Relaxed structures from a DFT study of these cases:
- a 2-atom Mo cluster on bare θ-TaN(0001), ending in Ta
- a single Mo adatom on bare θ-TaN(0001), ending in Ta
- a 3-atom Mo cluster on bare θ-TaN(0001), ending in Ta
- a 4-atom Mo cluster on bare θ-TaN(0001), ending in Ta
- a 5-atom Mo cluster on bare θ-TaN(0001), ending in Ta
- a 6-atom Mo cluster on bare θ-TaN(0001), ending in Ta

They can include metastable forms and reference structures, such as a clean host or a free molecule. Learned potentials proposed many of the starting structures, and made any amorphous part.

A slab (Mo3N36Ta48), relaxed in RPBE with the first 36 atoms held:
87
Lattice="10.1499 0 0 -5.0749 8.79 0 0 0 27.1" pbc="T T F"
Ta 0 0 2
Ta 5.075 0 2
Ta 2.537 1.465 2
Ta 7.612 1.465 2
Ta 0 2.93 2
Ta 5.075 2.93 2
Ta -2.538 4.395 2
Ta 2.537 4.395 2
Ta 0 5.86 2
Ta 5.075 5.86 2
Ta -2.538 7.325 2
Ta 2.537 7.325 2
N 3.383 0 3.44
N 8.458 0 3.44
N 0.846 1.465 3.44
N 5.921 1.465 3.44
N -1.692 2.93 3.44
N 3.383 2.93 3.44
N 0.846 4.395 3.44
N 5.921 4.395 3.44
N -1.692 5.86 3.44
N 3.383 5.86 3.44
N -4.229 7.325 3.44
N 0.846 7.325 3.44
Ta 0 0 4.88
Ta 5.075 0 4.88
Ta 2.537 1.465 4.88
Ta 7.612 1.465 4.88
Ta 0 2.93 4.88
Ta 5.075 2.93 4.88
Ta -2.538 4.395 4.88
Ta 2.537 4.395 4.88
Ta 0 5.86 4.88
Ta 5.075 5.86 4.88
Ta -2.538 7.325 4.88
Ta 2.537 7.325 4.88
N 3.386 0.002 6.344
N 8.456 0.001 6.347
N 0.846 1.465 6.343
N 5.922 1.466 6.348
N 3.385 2.929 6.345
N 8.455 2.93 6.347
N 0.843 4.394 6.343
N 5.921 4.391 6.344
N -1.692 5.858 6.343
N 3.381 5.86 6.343
N -4.227 7.328 6.341
N 0.847 7.326 6.344
Ta 0 0.005 7.809
Ta 5.078 0.001 7.813
Ta 2.54 1.467 7.812
Ta 7.611 1.464 7.823
Ta -0.004 2.93 7.81
Ta 5.077 2.928 7.822
Ta 2.533 4.392 7.806
Ta 7.609 4.393 7.818
Ta -0.002 5.86 7.808
Ta 5.077 5.861 7.797
Ta -2.532 7.327 7.804
Ta 2.535 7.325 7.817
N 3.401 0.017 9.242
N 0.852 1.484 9.246
N 0.818 4.392 9.234
N 3.371 5.849 9.233
N 0.833 7.324 9.248
N -4.208 7.354 9.217
N 8.455 0.003 9.271
N 5.925 1.461 9.269
N 3.383 2.913 9.256
N 8.45 2.933 9.269
N 5.92 4.384 9.252
N -1.68 5.843 9.25
Ta 0.032 0.015 10.747
Ta 2.55 1.439 10.742
Ta -0.022 2.921 10.734
Ta 2.501 4.371 10.722
Ta 0.005 5.834 10.73
Ta 5.088 5.881 10.696
Ta -2.513 7.344 10.722
Ta 0.032 8.781 10.737
Ta 7.6 1.471 10.76
Ta 5.051 2.935 10.767
Ta -2.522 4.398 10.755
Ta 2.533 7.279 10.766
Mo 4.024 5.106 12.767
Mo -4.017 7.068 12.921
Mo 3.998 7.85 12.933

A slab (Mo4N36Ta48), relaxed in PBEsol with the first 36 atoms held:
88
Lattice="10.1499 0 0 -5.0749 8.79 0 0 0 27.1" pbc="T T F"
Ta 0 0 2
Ta 5.075 0 2
Ta 2.537 1.465 2
Ta 7.612 1.465 2
Ta 0 2.93 2
Ta 5.075 2.93 2
Ta -2.538 4.395 2
Ta 2.537 4.395 2
Ta 0 5.86 2
Ta 5.075 5.86 2
Ta -2.538 7.325 2
Ta 2.537 7.325 2
N 3.383 0 3.44
N 8.458 0 3.44
N 0.846 1.465 3.44
N 5.921 1.465 3.44
N -1.692 2.93 3.44
N 3.383 2.93 3.44
N 0.846 4.395 3.44
N 5.921 4.395 3.44
N -1.692 5.86 3.44
N 3.383 5.86 3.44
N -4.229 7.325 3.44
N 0.846 7.325 3.44
Ta 0 0 4.88
Ta 5.075 0 4.88
Ta 2.537 1.465 4.88
Ta 7.612 1.465 4.88
Ta 0 2.93 4.88
Ta 5.075 2.93 4.88
Ta -2.538 4.395 4.88
Ta 2.537 4.395 4.88
Ta 0 5.86 4.88
Ta 5.075 5.86 4.88
Ta -2.538 7.325 4.88
Ta 2.537 7.325 4.88
N 3.382 0.004 6.314
N 8.461 0.001 6.316
N 0.845 1.466 6.323
N 5.924 1.467 6.312
N -1.689 2.932 6.318
N 3.381 2.928 6.316
N 0.842 4.393 6.318
N 5.922 4.394 6.313
N -1.69 5.856 6.315
N 3.379 5.858 6.312
N -4.232 7.328 6.314
N 0.846 7.323 6.313
Ta 5.077 0.004 7.743
Ta 5.07 5.861 7.743
Ta -2.538 7.326 7.743
Ta 10.147 0.002 7.767
Ta 2.537 1.468 7.767
Ta 7.617 1.47 7.757
Ta 0.002 2.927 7.776
Ta 5.076 2.933 7.751
Ta -2.534 4.39 7.759
Ta 2.531 4.393 7.757
Ta 0.002 5.855 7.759
Ta 2.534 7.326 7.751
N 3.392 0.012 9.149
N 5.938 1.494 9.143
N 5.907 4.38 9.148
N 3.348 5.86 9.143
N 0.865 7.329 9.149
N 5.906 7.323 9.149
N 8.442 0.001 9.162
N 0.846 1.464 9.213
N -1.686 2.928 9.182
N 3.39 2.945 9.162
N 0.844 4.389 9.182
N -1.681 5.841 9.155
Ta 5.135 0.019 10.574
Ta 7.649 1.459 10.62
Ta 5.072 2.903 10.619
Ta 2.523 4.36 10.619
Ta 5.028 5.818 10.573
Ta -2.521 7.296 10.577
Ta 2.562 7.314 10.621
Ta 2.569 1.442 10.672
Ta -0.005 2.939 10.665
Ta 7.573 4.423 10.661
Ta -0.006 5.907 10.661
Ta 5.08 8.751 10.672
Mo 6.33 6.614 12.712
Mo -1.285 8.082 12.714
Mo 1.523 0.292 12.8
Mo -1.541 5.596 12.776

A slab (Mo4N36Ta48), relaxed in PBEsol with the first 36 atoms held:
88
Lattice="10.1499 0 0 -5.0749 8.79 0 0 0 27.1" pbc="T T F"
Ta 0 0 2
Ta 5.075 0 2
Ta 2.537 1.465 2
Ta 7.612 1.465 2
Ta 0 2.93 2
Ta 5.075 2.93 2
Ta -2.538 4.395 2
Ta 2.537 4.395 2
Ta 0 5.86 2
Ta 5.075 5.86 2
Ta -2.538 7.325 2
Ta 2.537 7.325 2
N 3.383 0 3.44
N 8.458 0 3.44
N 0.846 1.465 3.44
N 5.921 1.465 3.44
N -1.692 2.93 3.44
N 3.383 2.93 3.44
N 0.846 4.395 3.44
N 5.921 4.395 3.44
N -1.692 5.86 3.44
N 3.383 5.86 3.44
N -4.229 7.325 3.44
N 0.846 7.325 3.44
Ta 0 0 4.88
Ta 5.075 0 4.88
Ta 2.537 1.465 4.88
Ta 7.612 1.465 4.88
Ta 0 2.93 4.88
Ta 5.075 2.93 4.88
Ta -2.538 4.395 4.88
Ta 2.537 4.395 4.88
Ta 0 5.86 4.88
Ta 5.075 5.86 4.88
Ta -2.538 7.325 4.88
Ta 2.537 7.325 4.88
N 3.38 0.002 6.318
N 8.46 0.002 6.314
N 0.849 1.463 6.319
N 5.919 1.466 6.316
N -1.688 2.928 6.312
N 3.382 2.929 6.323
N 0.848 4.393 6.316
N 5.919 4.391 6.314
N -1.692 5.862 6.312
N 3.381 5.857 6.314
N -4.227 7.329 6.315
N 0.842 7.327 6.312
Ta -2.535 4.391 7.743
Ta -0.003 5.86 7.75
Ta 5.075 5.858 7.743
Ta 2.533 7.325 7.744
Ta 0.002 0.005 7.76
Ta 5.068 0.002 7.756
Ta 2.538 1.468 7.775
Ta 7.613 1.462 7.753
Ta 0.004 2.926 7.757
Ta 5.075 2.926 7.765
Ta 2.535 4.394 7.767
Ta -2.536 7.33 7.758
N -1.675 2.903 9.148
N 5.93 4.381 9.149
N -1.672 5.857 9.146
N 0.81 7.326 9.141
N 3.381 0.006 9.182
N 8.443 0.014 9.153
N 5.928 1.449 9.162
N 0.851 1.468 9.182
N 3.382 2.931 9.211
N 0.832 4.395 9.161
N 3.371 5.864 9.151
N -4.221 7.344 9.156
Ta 5.064 0.028 10.619
Ta 7.61 1.494 10.624
Ta 0.04 2.934 10.621
Ta -2.479 4.377 10.576
Ta 0.026 5.871 10.617
Ta 5.091 5.887 10.578
Ta 2.492 7.364 10.574
Ta 2.534 1.454 10.665
Ta 5.111 2.951 10.667
Ta 2.541 4.426 10.67
Ta -2.545 7.277 10.655
Ta 5.037 8.768 10.665
Mo 6.28 4.985 12.726
Mo 3.857 6.648 12.712
Mo 4.076 4.079 12.798
Mo -4.071 7.581 12.775

A slab (Mo4N36Ta48, net moment 1.6 μB), relaxed in PBEsol with the first 36 atoms held:
88
Lattice="10.1499 0 0 -5.0749 8.79 0 0 0 27.1" pbc="T T F"
Ta 0 0 2
Ta 5.075 0 2
Ta 2.537 1.465 2
Ta 7.612 1.465 2
Ta 0 2.93 2
Ta 5.075 2.93 2
Ta -2.538 4.395 2
Ta 2.537 4.395 2
Ta 0 5.86 2
Ta 5.075 5.86 2
Ta -2.538 7.325 2
Ta 2.537 7.325 2
N 3.383 0 3.44
N 8.458 0 3.44
N 0.846 1.465 3.44
N 5.921 1.465 3.44
N -1.692 2.93 3.44
N 3.383 2.93 3.44
N 0.846 4.395 3.44
N 5.921 4.395 3.44
N -1.692 5.86 3.44
N 3.383 5.86 3.44
N -4.229 7.325 3.44
N 0.846 7.325 3.44
Ta 0 0 4.88
Ta 5.075 0 4.88
Ta 2.537 1.465 4.88
Ta 7.612 1.465 4.88
Ta 0 2.93 4.88
Ta 5.075 2.93 4.88
Ta -2.538 4.395 4.88
Ta 2.537 4.395 4.88
Ta 0 5.86 4.88
Ta 5.075 5.86 4.88
Ta -2.538 7.325 4.88
Ta 2.537 7.325 4.88
N 3.384 0.001 6.317
N 0.846 1.465 6.32
N 5.92 1.465 6.32
N -1.691 2.93 6.32
N 3.383 2.929 6.32
N 0.845 4.395 6.318
N 5.92 4.395 6.324
N -1.691 5.86 6.319
N 3.383 5.861 6.32
N -4.23 7.326 6.319
N 0.846 7.325 6.32
N 3.383 8.789 6.317
Ta 0 0.002 7.758
Ta 2.536 1.465 7.758
Ta 7.613 1.463 7.751
Ta 0.001 2.929 7.758
Ta 5.073 2.928 7.757
Ta -2.535 4.395 7.757
Ta 2.535 4.395 7.751
Ta 0.001 5.861 7.758
Ta 5.073 5.862 7.757
Ta -2.536 7.327 7.751
Ta 2.536 7.325 7.758
Ta 0 8.788 7.758
N 3.392 0.015 9.166
N 5.925 1.44 9.159
N 0.845 1.465 9.181
N -1.673 2.913 9.159
N 3.359 2.922 9.159
N 0.829 4.395 9.165
N 5.921 4.395 9.186
N -1.673 5.877 9.159
N 3.359 5.868 9.159
N -4.225 7.35 9.159
N 0.846 7.325 9.181
N 3.392 8.775 9.165
Ta 0.009 0.008 10.641
Ta 7.643 1.412 10.59
Ta 2.525 1.47 10.641
Ta 0.003 2.917 10.641
Ta 5.062 2.908 10.637
Ta -2.512 4.395 10.637
Ta 2.476 4.396 10.591
Ta 0.002 5.875 10.641
Ta 5.063 5.882 10.637
Ta 2.526 7.322 10.641
Ta -2.507 7.378 10.591
Ta 0.009 8.782 10.641
Mo 6.776 2.916 12.68
Mo 4.215 4.394 12.68
Mo -3.375 5.873 12.68
Mo 5.922 4.394 14.221

A slab (Mo4N36Ta48), relaxed in PBEsol with the first 36 atoms held:
88
Lattice="10.1499 0 0 -5.0749 8.79 0 0 0 27.1" pbc="T T F"
Ta 0 0 2
Ta 5.075 0 2
Ta 2.537 1.465 2
Ta 7.612 1.465 2
Ta 0 2.93 2
Ta 5.075 2.93 2
Ta -2.538 4.395 2
Ta 2.537 4.395 2
Ta 0 5.86 2
Ta 5.075 5.86 2
Ta -2.538 7.325 2
Ta 2.537 7.325 2
N 3.383 0 3.44
N 8.458 0 3.44
N 0.846 1.465 3.44
N 5.921 1.465 3.44
N -1.692 2.93 3.44
N 3.383 2.93 3.44
N 0.846 4.395 3.44
N 5.921 4.395 3.44
N -1.692 5.86 3.44
N 3.383 5.86 3.44
N -4.229 7.325 3.44
N 0.846 7.325 3.44
Ta 0 0 4.88
Ta 5.075 0 4.88
Ta 2.537 1.465 4.88
Ta 7.612 1.465 4.88
Ta 0 2.93 4.88
Ta 5.075 2.93 4.88
Ta -2.538 4.395 4.88
Ta 2.537 4.395 4.88
Ta 0 5.86 4.88
Ta 5.075 5.86 4.88
Ta -2.538 7.325 4.88
Ta 2.537 7.325 4.88
N 3.383 0.001 6.317
N 8.456 0.001 6.317
N 0.846 1.467 6.317
N 5.921 1.463 6.317
N -1.692 2.929 6.317
N 3.381 2.929 6.317
N 0.847 4.394 6.317
N 5.92 4.394 6.314
N -1.691 5.86 6.314
N 3.382 5.86 6.317
N -4.23 7.326 6.314
N 0.847 7.326 6.317
Ta -0.001 0.002 7.752
Ta 5.075 0 7.761
Ta 2.537 1.465 7.761
Ta 7.613 1.465 7.761
Ta 0 2.93 7.761
Ta 5.074 2.928 7.752
Ta -2.537 4.393 7.752
Ta 2.537 4.395 7.761
Ta 0.002 5.86 7.752
Ta 5.072 5.86 7.752
Ta -2.537 7.327 7.752
Ta 2.537 7.325 7.761
N 5.917 4.388 9.14
N -1.684 5.86 9.14
N -4.234 7.332 9.14
N 3.39 0.013 9.171
N 8.441 0.006 9.172
N 5.923 1.448 9.172
N 0.849 1.483 9.171
N -1.685 2.917 9.171
N 3.366 2.924 9.172
N 0.859 4.383 9.172
N 3.369 5.86 9.171
N 0.859 7.336 9.171
Ta -0.013 0.022 10.589
Ta 2.525 1.457 10.638
Ta 7.599 1.473 10.638
Ta 0 2.944 10.637
Ta 5.061 2.907 10.589
Ta -2.542 4.402 10.648
Ta 2.55 4.388 10.638
Ta 0.025 5.86 10.589
Ta 5.083 5.86 10.648
Ta -2.542 7.317 10.648
Ta 2.549 7.333 10.637
Ta -0.001 8.776 10.638
Mo 5.908 4.371 12.714
Mo -1.662 5.859 12.711
Mo -4.244 7.35 12.711
Mo 6.767 5.857 14.241

A slab (Mo4N36Ta48, net moment 4 μB), relaxed in r2SCAN+rVV10 with the first 36 atoms held:
88
Lattice="10.1499 0 0 -5.0749 8.79 0 0 0 27.1" pbc="T T F"
Ta 0 0 2
Ta 5.075 0 2
Ta 2.537 1.465 2
Ta 7.612 1.465 2
Ta 0 2.93 2
Ta 5.075 2.93 2
Ta -2.538 4.395 2
Ta 2.537 4.395 2
Ta 0 5.86 2
Ta 5.075 5.86 2
Ta -2.538 7.325 2
Ta 2.537 7.325 2
N 3.383 0 3.44
N 8.458 0 3.44
N 0.846 1.465 3.44
N 5.921 1.465 3.44
N -1.692 2.93 3.44
N 3.383 2.93 3.44
N 0.846 4.395 3.44
N 5.921 4.395 3.44
N -1.692 5.86 3.44
N 3.383 5.86 3.44
N -4.229 7.325 3.44
N 0.846 7.325 3.44
Ta 0 0 4.88
Ta 5.075 0 4.88
Ta 2.537 1.465 4.88
Ta 7.612 1.465 4.88
Ta 0 2.93 4.88
Ta 5.075 2.93 4.88
Ta -2.538 4.395 4.88
Ta 2.537 4.395 4.88
Ta 0 5.86 4.88
Ta 5.075 5.86 4.88
Ta -2.538 7.325 4.88
Ta 2.537 7.325 4.88
N 3.38 0.002 6.324
N 8.46 0.002 6.319
N 0.849 1.464 6.324
N 5.918 1.466 6.322
N -1.688 2.927 6.317
N 3.382 2.929 6.329
N 0.848 4.393 6.322
N 5.919 4.392 6.32
N -1.691 5.862 6.318
N 3.381 5.857 6.32
N -4.228 7.329 6.322
N 0.842 7.327 6.317
Ta 0.002 0.005 7.772
Ta 5.068 0.001 7.767
Ta 2.538 1.468 7.787
Ta 7.614 1.462 7.764
Ta 0.004 2.925 7.769
Ta 5.075 2.926 7.777
Ta -2.536 4.391 7.753
Ta 2.535 4.394 7.779
Ta -0.004 5.86 7.761
Ta 5.075 5.858 7.757
Ta -2.536 7.33 7.771
Ta 2.533 7.324 7.755
N 3.381 0.007 9.201
N 8.443 0.013 9.17
N 5.928 1.447 9.179
N 0.852 1.469 9.199
N -1.676 2.903 9.163
N 3.383 2.931 9.229
N 0.831 4.394 9.178
N 5.928 4.38 9.166
N -1.673 5.856 9.163
N 3.371 5.862 9.169
N -4.222 7.342 9.176
N 0.811 7.325 9.156
Ta 5.067 0.031 10.65
Ta -2.475 4.376 10.597
Ta 0.032 5.869 10.646
Ta 5.091 5.886 10.614
Ta 2.487 7.366 10.595
Ta 2.537 1.455 10.692
Ta 7.606 1.498 10.652
Ta 0.041 2.939 10.653
Ta 5.112 2.947 10.694
Ta 2.541 4.426 10.699
Ta -2.543 7.278 10.685
Ta 5.037 8.773 10.694
Mo 6.296 4.992 12.747
Mo 3.855 6.683 12.73
Mo 4.074 4.063 12.833
Mo -4.051 7.629 12.809

A slab (Mo4N36Ta48), relaxed in RPBE with the first 36 atoms held:
88
Lattice="10.1499 0 0 -5.0749 8.79 0 0 0 27.1" pbc="T T F"
Ta 0 0 2
Ta 5.075 0 2
Ta 2.537 1.465 2
Ta 7.612 1.465 2
Ta 0 2.93 2
Ta 5.075 2.93 2
Ta -2.538 4.395 2
Ta 2.537 4.395 2
Ta 0 5.86 2
Ta 5.075 5.86 2
Ta -2.538 7.325 2
Ta 2.537 7.325 2
N 3.383 0 3.44
N 8.458 0 3.44
N 0.846 1.465 3.44
N 5.921 1.465 3.44
N -1.692 2.93 3.44
N 3.383 2.93 3.44
N 0.846 4.395 3.44
N 5.921 4.395 3.44
N -1.692 5.86 3.44
N 3.383 5.86 3.44
N -4.229 7.325 3.44
N 0.846 7.325 3.44
Ta 0 0 4.88
Ta 5.075 0 4.88
Ta 2.537 1.465 4.88
Ta 7.612 1.465 4.88
Ta 0 2.93 4.88
Ta 5.075 2.93 4.88
Ta -2.538 4.395 4.88
Ta 2.537 4.395 4.88
Ta 0 5.86 4.88
Ta 5.075 5.86 4.88
Ta -2.538 7.325 4.88
Ta 2.537 7.325 4.88
N 3.38 0.002 6.346
N 8.459 0.002 6.341
N 0.849 1.463 6.346
N 5.919 1.466 6.344
N -1.689 2.928 6.34
N 0.848 4.393 6.344
N 5.919 4.393 6.343
N -1.692 5.862 6.34
N 3.382 5.858 6.343
N -4.228 7.328 6.344
N 0.843 7.327 6.339
N 3.382 2.929 6.35
Ta 0.002 0.004 7.817
Ta 5.068 0.002 7.81
Ta 2.538 1.468 7.83
Ta 7.613 1.462 7.807
Ta 0.004 2.926 7.812
Ta 5.074 2.927 7.822
Ta -2.536 4.392 7.798
Ta 2.536 4.394 7.823
Ta -0.003 5.86 7.804
Ta 5.075 5.859 7.804
Ta -2.537 7.33 7.814
Ta 2.534 7.324 7.799
N 8.444 0.014 9.236
N 5.927 1.45 9.246
N -1.677 2.905 9.229
N 0.833 4.394 9.244
N 5.928 4.383 9.236
N -1.673 5.857 9.229
N 3.372 5.863 9.237
N -4.223 7.34 9.246
N 0.814 7.326 9.223
N 3.381 0.005 9.266
N 0.85 1.468 9.266
N 3.382 2.931 9.296
Ta 5.066 0.028 10.73
Ta 7.608 1.494 10.733
Ta 0.039 2.936 10.733
Ta -2.48 4.378 10.684
Ta 0.027 5.87 10.726
Ta 5.088 5.884 10.71
Ta 2.493 7.363 10.682
Ta 2.534 1.454 10.775
Ta 5.108 2.947 10.785
Ta 2.541 4.423 10.787
Ta -2.543 7.28 10.773
Ta 5.038 8.771 10.784
Mo 6.298 4.976 12.892
Mo 3.842 6.665 12.877
Mo -4.058 7.612 12.947
Mo 4.068 4.052 12.97

A slab (Mo4N36Ta48, net moment 4.8 μB), relaxed in r2SCAN+rVV10 with the first 36 atoms held:
88
Lattice="10.1499 0 0 -5.0749 8.79 0 0 0 27.1" pbc="T T F"
Ta 0 0 2
Ta 5.075 0 2
Ta 2.537 1.465 2
Ta 7.612 1.465 2
Ta 0 2.93 2
Ta 5.075 2.93 2
Ta -2.538 4.395 2
Ta 2.537 4.395 2
Ta 0 5.86 2
Ta 5.075 5.86 2
Ta -2.538 7.325 2
Ta 2.537 7.325 2
N 3.383 0 3.44
N 8.458 0 3.44
N 0.846 1.465 3.44
N 5.921 1.465 3.44
N -1.692 2.93 3.44
N 3.383 2.93 3.44
N 0.846 4.395 3.44
N 5.921 4.395 3.44
N -1.692 5.86 3.44
N 3.383 5.86 3.44
N -4.229 7.325 3.44
N 0.846 7.325 3.44
Ta 0 0 4.88
Ta 5.075 0 4.88
Ta 2.537 1.465 4.88
Ta 7.612 1.465 4.88
Ta 0 2.93 4.88
Ta 5.075 2.93 4.88
Ta -2.538 4.395 4.88
Ta 2.537 4.395 4.88
Ta 0 5.86 4.88
Ta 5.075 5.86 4.88
Ta -2.538 7.325 4.88
Ta 2.537 7.325 4.88
N 3.384 0.001 6.324
N 8.456 0.001 6.324
N 0.846 1.468 6.324
N 5.921 1.463 6.324
N -1.691 2.929 6.324
N 3.381 2.929 6.324
N 0.848 4.394 6.324
N 5.92 4.394 6.32
N -1.69 5.86 6.32
N 3.381 5.86 6.324
N -4.23 7.326 6.32
N 0.848 7.326 6.324
Ta -0.002 0.002 7.763
Ta 5.075 -0.001 7.773
Ta 2.537 1.465 7.773
Ta 7.612 1.465 7.773
Ta 0 2.931 7.773
Ta 5.073 2.928 7.763
Ta -2.537 4.394 7.763
Ta 2.538 4.395 7.773
Ta 0.002 5.86 7.763
Ta 5.073 5.86 7.763
Ta -2.537 7.327 7.763
Ta 2.538 7.325 7.773
N 3.39 0.011 9.191
N 8.442 0.006 9.19
N 5.923 1.448 9.19
N 0.848 1.482 9.19
N -1.686 2.919 9.191
N 3.367 2.924 9.19
N 0.859 4.384 9.19
N 5.917 4.388 9.157
N -1.684 5.86 9.157
N 3.37 5.86 9.191
N -4.233 7.332 9.157
N 0.859 7.336 9.19
Ta -0.017 0.029 10.613
Ta 5.058 2.901 10.614
Ta 0.034 5.86 10.614
Ta 2.522 1.456 10.669
Ta 7.597 1.475 10.669
Ta -0.001 2.948 10.669
Ta -2.543 4.405 10.671
Ta 2.553 4.387 10.669
Ta 5.086 5.86 10.671
Ta -2.543 7.316 10.671
Ta 2.553 7.334 10.669
Ta -0.001 8.772 10.669
Mo 5.901 4.361 12.744
Mo -1.651 5.86 12.743
Mo -4.25 7.361 12.742
Mo -3.383 5.859 14.268

A slab (Mo4N36Ta48), relaxed in RPBE with the first 36 atoms held:
88
Lattice="10.1499 0 0 -5.0749 8.79 0 0 0 27.1" pbc="T T F"
Ta 0 0 2
Ta 5.075 0 2
Ta 2.537 1.465 2
Ta 7.612 1.465 2
Ta 0 2.93 2
Ta 5.075 2.93 2
Ta -2.538 4.395 2
Ta 2.537 4.395 2
Ta 0 5.86 2
Ta 5.075 5.86 2
Ta -2.538 7.325 2
Ta 2.537 7.325 2
N 3.383 0 3.44
N 8.458 0 3.44
N 0.846 1.465 3.44
N 5.921 1.465 3.44
N -1.692 2.93 3.44
N 3.383 2.93 3.44
N 0.846 4.395 3.44
N 5.921 4.395 3.44
N -1.692 5.86 3.44
N 3.383 5.86 3.44
N -4.229 7.325 3.44
N 0.846 7.325 3.44
Ta 0 0 4.88
Ta 5.075 0 4.88
Ta 2.537 1.465 4.88
Ta 7.612 1.465 4.88
Ta 0 2.93 4.88
Ta 5.075 2.93 4.88
Ta -2.538 4.395 4.88
Ta 2.537 4.395 4.88
Ta 0 5.86 4.88
Ta 5.075 5.86 4.88
Ta -2.538 7.325 4.88
Ta 2.537 7.325 4.88
N 3.383 0.001 6.346
N 8.456 0.001 6.345
N 0.846 1.467 6.345
N 5.921 1.463 6.345
N -1.692 2.929 6.346
N 3.381 2.929 6.345
N 0.847 4.394 6.345
N 5.92 4.394 6.343
N -1.691 5.86 6.343
N 3.382 5.86 6.346
N -4.23 7.326 6.343
N 0.847 7.326 6.345
Ta -0.001 0.001 7.807
Ta 5.074 0 7.815
Ta 2.537 1.465 7.815
Ta 7.612 1.465 7.815
Ta -0.001 2.93 7.815
Ta 5.074 2.929 7.807
Ta -2.537 4.394 7.81
Ta 2.538 4.395 7.815
Ta 0.001 5.86 7.807
Ta 5.073 5.86 7.81
Ta -2.537 7.326 7.81
Ta 2.538 7.325 7.815
N 5.917 4.388 9.228
N -1.684 5.86 9.228
N -4.233 7.332 9.228
N 3.389 0.009 9.256
N 8.442 0.007 9.255
N 5.923 1.448 9.255
N 0.848 1.482 9.255
N -1.686 2.92 9.256
N 3.367 2.924 9.255
N 0.859 4.385 9.255
N 3.372 5.86 9.256
N 0.859 7.335 9.255
Ta -0.016 0.027 10.696
Ta 5.059 2.903 10.696
Ta 0.031 5.86 10.696
Ta 2.524 1.456 10.75
Ta 7.599 1.474 10.75
Ta -0.002 2.946 10.75
Ta -2.542 4.402 10.77
Ta 2.552 4.388 10.75
Ta 5.083 5.86 10.77
Ta -2.542 7.318 10.77
Ta 2.552 7.332 10.75
Ta -0.002 8.774 10.75
Mo 5.899 4.357 12.886
Mo -1.646 5.86 12.885
Mo -4.252 7.364 12.884
Mo -3.383 5.859 14.443

A slab (Mo5N36Ta48), relaxed in PBEsol with the first 36 atoms held:
89
Lattice="10.1499 0 0 -5.0749 8.79 0 0 0 27.1" pbc="T T F"
Ta 0 0 2
Ta 5.075 0 2
Ta 2.537 1.465 2
Ta 7.612 1.465 2
Ta 0 2.93 2
Ta 5.075 2.93 2
Ta -2.538 4.395 2
Ta 2.537 4.395 2
Ta 0 5.86 2
Ta 5.075 5.86 2
Ta -2.538 7.325 2
Ta 2.537 7.325 2
N 3.383 0 3.44
N 8.458 0 3.44
N 0.846 1.465 3.44
N 5.921 1.465 3.44
N -1.692 2.93 3.44
N 3.383 2.93 3.44
N 0.846 4.395 3.44
N 5.921 4.395 3.44
N -1.692 5.86 3.44
N 3.383 5.86 3.44
N -4.229 7.325 3.44
N 0.846 7.325 3.44
Ta 0 0 4.88
Ta 5.075 0 4.88
Ta 2.537 1.465 4.88
Ta 7.612 1.465 4.88
Ta 0 2.93 4.88
Ta 5.075 2.93 4.88
Ta -2.538 4.395 4.88
Ta 2.537 4.395 4.88
Ta 0 5.86 4.88
Ta 5.075 5.86 4.88
Ta -2.538 7.325 4.88
Ta 2.537 7.325 4.88
N 3.382 0.003 6.318
N 8.461 0.001 6.313
N 0.848 1.466 6.324
N 5.917 1.464 6.315
N -1.688 2.932 6.316
N 3.383 2.926 6.318
N 0.847 4.392 6.316
N 5.92 4.394 6.315
N -1.692 5.863 6.313
N 3.382 5.855 6.31
N -4.229 7.328 6.315
N 0.843 7.325 6.312
Ta 7.615 1.467 7.745
Ta -2.533 4.399 7.748
Ta 5.076 5.861 7.746
Ta 2.537 7.32 7.74
Ta 0.002 0 7.763
Ta 5.069 0 7.757
Ta 2.535 1.467 7.775
Ta 0.002 2.933 7.768
Ta 5.075 2.928 7.758
Ta 2.538 4.387 7.759
Ta 0.001 5.862 7.751
Ta -2.535 7.331 7.76
N 3.37 5.834 9.131
N -4.211 7.332 9.149
N 0.839 7.305 9.139
N 3.371 0.002 9.189
N 0.846 1.468 9.208
N 5.914 1.451 9.151
N -1.687 2.946 9.163
N 3.377 2.924 9.182
N 0.86 4.409 9.174
N 5.917 4.414 9.154
N -1.674 5.893 9.15
N 3.379 8.781 9.151
Ta 7.583 1.446 10.587
Ta 2.543 4.371 10.635
Ta -2.566 4.489 10.61
Ta -0.011 5.843 10.619
Ta 5.053 5.883 10.609
Ta 2.512 7.273 10.572
Ta -2.567 7.352 10.642
Ta 0.037 8.753 10.648
Ta 2.544 1.447 10.664
Ta 5.112 2.941 10.666
Ta -0.028 2.95 10.658
Ta 5.049 8.786 10.665
Mo 7.528 2.975 12.743
Mo 5.688 4.569 12.673
Mo 2.729 8.76 12.74
Mo 5.612 1.432 12.771
Mo -0.492 1.451 12.766
